Relaxed structures: P6/mmm Li3N(10-10) on F-43m ZnS(110)

3 cells of Li3N(10-10) on 2 of ZnS(110), with [0001] along [1-10]; the film is strained by −0.8% and −1.4% in the plane and +0.7% along its normal. The learned potential PET-MAD placed the film on the substrate, for up to three pairs of terminations. DFT then relaxed up to 6 Å on each side of the interface, with the rest of the substrate held and the rest of the film rigid, and the same atoms of each slab alone.

The interface (72 Li, 24 N, 20 S and 20 Zn atoms), relaxed in r2SCAN+rVV10:
136
Lattice="3.7975 0 0 0 10.7409 0 0 0 56" pbc="T T F"
S 3.796 4.121 6.593
S 3.796 9.491 6.593
Zn 1.896 3.067 7.158
Zn 1.896 8.438 7.158
Zn 0.002 5.366 8.533
Zn 0.002 10.737 8.533
S 1.9 1.343 8.634
S 1.9 6.714 8.634
Zn 1.9 2.696 10.541
S 0.001 4.047 10.491
Zn 1.9 8.066 10.541
S 0.001 9.418 10.491
Zn 0 0 12.411
S 1.899 1.343 12.411
Zn 0 5.37 12.411
S 1.899 6.713 12.411
Zn 1.899 2.685 14.31
S 0 4.028 14.31
Zn 1.899 8.056 14.31
S 0 9.398 14.31
Zn 0 0 16.209
S 1.899 1.343 16.209
Zn 0 5.37 16.209
S 1.899 6.713 16.209
Zn 1.899 2.685 18.108
S 0 4.028 18.108
Zn 1.899 8.056 18.108
S 0 9.398 18.108
S 1.897 1.288 19.949
Zn 3.796 5.413 19.928
S 1.898 6.757 20.028
Zn 3.795 10.693 20.065
S 3.795 3.938 21.77
Zn 1.896 2.542 21.868
Zn 1.895 8.212 21.898
S 3.794 9.505 22.069
Zn 3.792 5.786 23.017
S 1.896 1.429 23.831
S 1.893 6.751 23.774
Zn 3.795 0.001 24.314
Li 3.795 2.771 24.615
Li 0.001 8.122 25.344
Li 0.004 5.222 25.666
N 3.795 10.116 26.138
Li 1.896 10.12 26.169
Li 1.897 3.344 26.358
N 3.795 3.391 26.424
Li 1.898 6.759 26.645
Li 3.795 1.397 26.731
N 3.797 6.781 26.727
Li 3.793 8.579 27.491
Li 3.791 4.999 27.702
Li 3.795 3.026 28.465
Li 3.794 10.507 28.542
Li 0.001 6.839 28.646
Li 1.893 1.442 29.581
N 3.792 1.421 29.619
Li 1.894 8.65 29.59
N 3.793 8.672 29.587
Li 1.893 4.992 29.653
N 3.792 5.022 29.684
Li 3.789 3.246 30.649
Li 3.789 6.826 30.649
Li 3.789 10.407 30.649
Li 3.79 1.456 31.711
Li 3.79 5.036 31.711
Li 3.79 8.616 31.711
Li 1.886 3.244 32.755
N 3.782 3.244 32.756
Li 1.886 6.824 32.755
N 3.782 6.825 32.756
Li 1.886 10.405 32.755
N 3.782 10.405 32.756
Li 3.789 1.456 33.799
Li 3.789 5.036 33.799
Li 3.789 8.617 33.799
Li 3.79 3.246 34.861
Li 3.79 6.826 34.861
Li 3.79 10.407 34.861
Li 1.886 1.454 35.905
N 3.782 1.454 35.906
Li 1.886 5.034 35.905
N 3.782 5.035 35.906
Li 1.886 8.615 35.905
N 3.782 8.615 35.906
Li 3.789 3.246 36.949
Li 3.789 6.826 36.949
Li 3.789 10.407 36.949
Li 3.79 1.456 38.011
Li 3.79 5.036 38.011
Li 3.79 8.616 38.011
Li 1.886 3.244 39.054
N 3.782 3.244 39.056
Li 1.886 6.824 39.054
N 3.782 6.825 39.056
Li 1.886 10.405 39.054
N 3.782 10.405 39.056
Li 3.789 1.456 40.099
Li 3.789 5.036 40.099
Li 3.789 8.617 40.099
Li 3.79 3.246 41.161
Li 3.79 6.826 41.161
Li 3.79 10.407 41.161
Li 1.886 1.454 42.204
N 3.782 1.454 42.206
Li 1.886 5.034 42.204
N 3.782 5.035 42.206
Li 1.886 8.615 42.204
N 3.782 8.615 42.206
Li 3.789 3.246 43.249
Li 3.789 6.826 43.249
Li 3.789 10.407 43.249
Li 3.79 1.456 44.311
Li 3.79 5.036 44.311
Li 3.79 8.616 44.311
Li 1.883 3.243 45.334
N 3.78 3.244 45.334
Li 1.883 6.824 45.334
N 3.78 6.824 45.334
Li 1.883 10.404 45.334
N 3.78 10.404 45.334
Li 3.774 1.452 46.373
Li 3.774 5.033 46.373
Li 3.774 8.613 46.373
Li 3.786 3.241 47.412
Li 3.786 6.821 47.412
Li 3.786 10.402 47.412
N 3.781 1.451 48.443
N 3.781 5.031 48.443
N 3.781 8.611 48.443
Li 1.884 1.45 48.5
Li 1.884 5.03 48.5
Li 1.884 8.61 48.5
Li 3.782 3.238 49.502
Li 3.782 6.819 49.502
Li 3.782 10.399 49.502

The strained slab of P6/mmm Li3N(10-10) alone (72 Li and 24 N atoms), relaxed in r2SCAN+rVV10:
96
Lattice="3.7975 0 0 0 10.7409 0 0 0 38.4" pbc="T T F"
Li 3.792 1.458 7.179
Li 0.007 5.047 7.19
Li 3.794 8.621 7.186
N 0.008 3.254 8.238
Li 1.907 3.253 8.175
N 0.015 6.833 8.242
Li 1.915 6.829 8.181
N 0.005 10.413 8.235
Li 1.904 10.406 8.169
Li 0.056 1.462 9.267
Li 0.05 5.039 9.281
Li 0.055 8.625 9.277
Li 3.709 3.248 10.306
Li 3.727 6.835 10.308
Li 3.695 10.418 10.309
N 3.759 1.466 11.348
N 3.767 5.044 11.349
Li 1.864 1.462 11.356
Li 1.871 5.044 11.351
Li 1.871 8.626 11.353
N 3.768 8.627 11.35
Li 3.787 3.257 12.368
Li 3.787 6.837 12.368
Li 3.787 10.417 12.368
Li 3.788 1.466 13.431
Li 3.788 5.047 13.431
Li 3.788 8.627 13.431
Li 1.884 3.255 14.474
N 3.78 3.255 14.476
Li 1.884 6.835 14.474
N 3.78 6.835 14.476
Li 1.884 10.415 14.474
N 3.78 10.416 14.476
Li 3.787 1.467 15.518
Li 3.787 5.047 15.518
Li 3.787 8.627 15.518
Li 3.788 3.257 16.581
Li 3.788 6.837 16.581
Li 3.788 10.417 16.581
Li 1.884 1.465 17.624
N 3.78 1.465 17.625
Li 1.884 5.045 17.624
N 3.78 5.045 17.625
Li 1.884 8.625 17.624
N 3.78 8.626 17.625
Li 3.787 3.257 18.668
Li 3.787 6.837 18.668
Li 3.787 10.417 18.668
Li 3.788 1.466 19.73
Li 3.788 5.047 19.73
Li 3.788 8.627 19.73
Li 1.884 3.255 20.774
N 3.78 3.255 20.775
Li 1.884 6.835 20.774
N 3.78 6.835 20.775
Li 1.884 10.415 20.774
N 3.78 10.416 20.775
Li 3.787 1.467 21.818
Li 3.787 5.047 21.818
Li 3.787 8.627 21.818
Li 3.788 3.257 22.88
Li 3.788 6.837 22.88
Li 3.788 10.417 22.88
Li 1.884 1.465 23.924
N 3.78 1.465 23.925
Li 1.884 5.045 23.924
N 3.78 5.045 23.925
Li 1.884 8.625 23.924
N 3.78 8.626 23.925
Li 3.787 3.257 24.968
Li 3.787 6.837 24.968
Li 3.787 10.417 24.968
Li 3.788 1.466 26.03
Li 3.788 5.047 26.03
Li 3.788 8.627 26.03
Li 1.881 3.254 27.054
N 3.778 3.254 27.053
Li 1.881 6.834 27.054
N 3.778 6.835 27.053
Li 1.881 10.415 27.054
N 3.778 10.415 27.053
Li 3.773 1.463 28.092
Li 3.773 5.043 28.092
Li 3.773 8.624 28.092
Li 3.785 3.252 29.131
Li 3.785 6.832 29.131
Li 3.785 10.412 29.131
Li 1.882 1.46 30.219
N 3.779 1.462 30.162
Li 1.882 5.04 30.219
N 3.779 5.042 30.162
Li 1.882 8.621 30.219
N 3.779 8.622 30.162
Li 3.78 3.249 31.221
Li 3.78 6.829 31.221
Li 3.78 10.41 31.221
